Relaxed point defects in ZrSnO3 (R-3)

Each is one defect in a periodic cell, named by the atoms that it adds and removes. Nearby atoms may have rearranged, and its site needn't be the most stable one. Unless it was free, the lattice is the bulk crystal's, which may come from another functional.

One interstitial Ni atom (NiO36Sn12Zr12, charge -1, atomic moments summing to 1 μB), loosely relaxed in HSE06:
61
Lattice="-2.7123 -7.8298 6.7609 -8.137 1.566 6.7609 -8.137 -1.566 -6.7609" pbc="T T T"
O -9.803 -1.643 -4.487
Zr -8.1 -1.587 -3.29
O -11.756 -1.517 -2.319
O -8.954 -3.133 -2.18
O -6.305 -1.599 -2.189
Sn -5.393 -3.277 -1.179
Sn -10.871 -3.024 -1.141
Sn -10.734 -6.384 1.161
Sn -2.748 -1.65 1.246
Sn -13.528 -1.48 1.215
Sn -8.119 -1.667 1.253
O -12.674 -6.303 2.142
O -15.416 -4.49 2.137
O -9.878 -4.732 2.213
O -12.661 -3.2 2.188
O -7.225 0.012 2.23
O -9.835 -7.956 2.33
O -4.615 -1.725 2.331
O -7.269 -6.324 2.396
O -1.842 -3.113 2.448
O -15.359 -1.565 2.375
O -9.947 -1.601 2.357
O -12.55 -0.017 2.439
O -4.588 -4.642 2.481
O -7.274 -3.193 2.483
Zr -13.556 -7.909 3.186
Zr -13.629 -4.763 3.178
Zr -5.377 -0.015 3.241
Zr -10.883 -3.239 3.257
Zr -16.279 -3.122 3.441
Zr -8.083 -7.904 3.485
Zr -8.182 -4.776 3.507
Zr -2.779 -4.649 3.524
Zr -10.755 -0.038 3.5
Zr -5.516 -3.119 3.62
O -14.481 -6.327 4.232
O -11.893 -4.73 4.328
O -11.79 -7.879 4.44
O -9.035 -6.382 4.531
O -3.513 -6.304 4.499
O -17.181 -4.688 4.483
O -14.468 -3.275 4.45
O -8.981 0.223 4.474
O -6.309 -7.936 4.587
O -6.415 -4.698 4.638
O -9.348 -3.54 4.562
O -11.565 -1.693 4.584
O -6.245 -1.467 4.591
O -3.692 -3.154 4.656
Sn -16.212 -6.344 5.448
Sn -10.954 -6.251 5.513
Sn -5.369 -6.331 5.668
Ni -9.834 -2.345 6.023
Sn -7.822 -0.781 5.951
Sn -8.532 -4.077 7.538
Sn -13.581 -4.64 8.066
O -6.988 -6.714 8.822
O -10.2 -4.507 8.932
O -12.673 -6.343 9.048
Zr -10.809 -6.182 9.949
O -9.008 -6.245 11.016

One interstitial Ni atom (NiO36Sn12Zr12, charge -2), loosely relaxed in HSE06:
61
Lattice="-2.7123 -7.8298 6.7609 -8.137 1.566 6.7609 -8.137 -1.566 -6.7609" pbc="T T T"
O -9.958 -1.594 -4.099
Zr -8.133 -1.604 -3.013
O -6.182 -1.527 -2.255
O -12.009 -1.295 -2.098
O -8.548 -3.164 -1.89
Sn -5.259 -3.126 -1.188
Sn -12.074 -2.69 -0.471
Sn -15.074 -0.978 0.466
Sn -8.045 -1.629 1.096
Sn -10.883 -6.4 1.232
Sn -2.508 -1.562 1.392
Ni -12.922 -1.561 1.471
O -7.258 -6.266 2.208
O -9.897 -4.734 2.237
O -12.544 -3.369 2.243
O -7.168 -3.222 2.229
O -9.858 -1.61 2.187
O -7.135 0.05 2.171
O -12.514 0.19 2.165
O -4.426 -4.685 2.277
O -9.943 -7.975 2.38
O -12.698 -6.332 2.379
O -15.343 -4.644 2.428
O -4.456 -1.59 2.359
O -15.778 -1.544 2.398
O -1.797 -3.148 2.579
Zr -10.818 -3.163 3.247
Zr -10.817 -0.028 3.234
Zr -8.087 -7.865 3.292
Zr -8.111 -4.732 3.329
Zr -5.398 0.005 3.278
Zr -13.516 -4.687 3.401
Zr -5.374 -3.19 3.379
Zr -13.562 -7.814 3.569
Zr -2.712 -4.714 3.579
Zr -16.26 -3.109 3.657
O -9.007 -0.015 4.317
O -6.279 -7.906 4.4
O -8.935 -6.287 4.444
O -6.376 -4.722 4.433
O -9.034 -3.204 4.41
O -11.615 -1.577 4.387
O -6.258 -1.568 4.43
O -3.579 -6.398 4.461
O -11.695 -4.634 4.491
O -14.335 -3.143 4.508
O -14.408 -6.219 4.588
O -17.188 -4.731 4.637
O -3.859 -3.481 4.624
O -11.772 -7.798 4.668
Sn -8.153 -1.582 5.439
Sn -5.418 -6.33 5.535
Sn -16.266 -6.401 5.62
Sn -10.731 -6.154 5.605
Sn -13.513 -4.657 7.91
Sn -8.087 -4.607 8.04
O -12.583 -6.316 8.917
O -7.13 -6.29 9.06
O -9.961 -4.653 9.065
Zr -10.825 -6.269 10.022
O -9.079 -6.319 11.14

One interstitial Ni atom (NiO36Sn12Zr12, charge -4), loosely relaxed in HSE06:
61
Lattice="-2.7123 -7.8298 6.7609 -8.137 1.566 6.7609 -8.137 -1.566 -6.7609" pbc="T T T"
O -9.896 -1.712 -4.518
Zr -8.192 -1.616 -3.29
O -11.769 -1.537 -2.253
O -6.357 -1.525 -2.298
O -8.912 -3.167 -2.119
Sn -5.523 -3.064 -1.09
Sn -10.809 -3.014 -1.098
Sn -10.759 -6.245 1.241
Sn -13.611 -1.732 1.244
Sn -8.102 -1.64 1.227
Sn -2.752 -1.811 1.319
O -7.714 -6.297 2.107
O -12.656 -6.293 2.229
O -12.666 -0.047 2.195
O -10.026 -7.934 2.294
O -15.14 -4.403 2.302
O -7.126 -3.229 2.326
O -9.977 -1.66 2.268
O -15.414 -1.599 2.348
O -7.196 -0.057 2.318
O -9.969 -4.634 2.357
O -12.548 -3.183 2.38
O -4.555 -1.7 2.381
O -4.304 -4.528 2.488
O -1.776 -3.167 2.623
Zr -10.796 0.019 3.141
Zr -13.576 -7.915 3.187
Zr -8.159 -7.857 3.237
Zr -8.126 -4.786 3.31
Zr -13.511 -4.751 3.366
Zr -5.397 -0.046 3.369
Zr -16.171 -3.201 3.462
Zr -5.434 -3.18 3.542
Zr -10.825 -3.141 3.59
Zr -2.69 -4.698 3.761
O -6.328 -7.849 4.242
O -14.429 -6.346 4.343
O -11.935 -8.06 4.439
O -8.95 -3.141 4.43
O -11.659 -1.442 4.449
O -9.127 0.086 4.439
O -8.882 -6.327 4.513
O -11.712 -4.78 4.507
O -6.35 -4.799 4.466
O -3.573 -6.368 4.629
O -17.065 -4.725 4.639
O -14.384 -3.174 4.578
O -6.257 -1.604 4.561
O -3.685 -3.161 4.764
Sn -16.139 -6.412 5.573
Sn -5.519 -6.437 5.561
Sn -8.181 -1.456 5.616
Sn -10.684 -6.403 5.724
Ni -11.146 -1.931 6.262
Sn -9.715 -3.891 7.156
Sn -12.613 -3.966 7.333
O -7.085 -6.703 8.925
O -12.414 -6.52 8.878
O -10.173 -4.554 9.205
Zr -10.844 -6.27 10.079
O -9.021 -6.33 11.185

One interstitial Ni atom (NiO36Sn12Zr12, charge +4), relaxed in HSE06:
61
Lattice="-2.7123 -7.8298 6.7609 -8.137 1.566 6.7609 -8.137 -1.566 -6.7609" pbc="T T T"
O -9.887 -1.543 -4.489
Zr -8.208 -1.526 -3.354
O -8.972 -3.132 -2.302
O -6.217 -1.778 -2.333
O -11.789 -1.492 -2.314
Sn -10.849 -3.117 -1.218
Sn -5.424 -3.129 -0.711
Sn -13.587 -1.55 0.682
Sn -10.825 -6.303 1.166
Sn -8.155 -1.561 1.205
Sn -2.751 -1.576 1.187
O -9.92 -7.922 2.3
O -7.321 -6.282 2.274
O -12.715 -6.214 2.267
O -15.326 -4.608 2.305
O -9.947 -4.636 2.285
O -4.491 -4.63 2.295
O -7.22 -3.186 2.302
O -1.753 -3.157 2.285
O -12.795 -2.903 2.305
O -15.132 -1.557 2.324
O -4.598 -1.568 2.266
O -10.04 -1.548 2.278
O -12.803 -0.213 2.31
O -7.243 0.042 2.278
Zr -13.606 -7.84 3.338
Zr -10.805 -3.156 3.326
Zr -5.447 0 3.336
Zr -8.16 -7.753 3.368
Zr -13.564 -4.757 3.364
Zr -8.12 -4.674 3.401
Zr -2.747 -4.705 3.404
Zr -16.339 -3.164 3.364
Zr -5.427 -3.115 3.417
Ni -13.574 -1.557 3.367
Zr -10.811 0.048 3.372
O -6.402 -7.905 4.434
O -11.804 -4.592 4.432
O -14.346 -2.901 4.423
O -12.016 -1.559 4.411
O -11.775 -7.875 4.451
O -9.01 -6.301 4.468
O -3.571 -6.267 4.465
O -14.401 -6.227 4.461
O -6.375 -4.654 4.479
O -17.158 -4.633 4.483
O -3.631 -3.155 4.473
O -9.128 -3.142 4.467
O -6.28 -1.548 4.485
O -9.128 0.038 4.459
Sn -16.293 -6.295 5.547
Sn -5.435 -6.287 5.568
Sn -10.901 -6.208 5.569
Sn -8.133 -1.545 5.557
Sn -8.162 -4.664 7.935
Sn -13.559 -4.647 7.957
O -12.7 -6.309 9.023
O -7.217 -6.293 9.027
O -10.018 -4.678 9.048
Zr -10.842 -6.24 10.111
O -9.097 -6.315 11.216
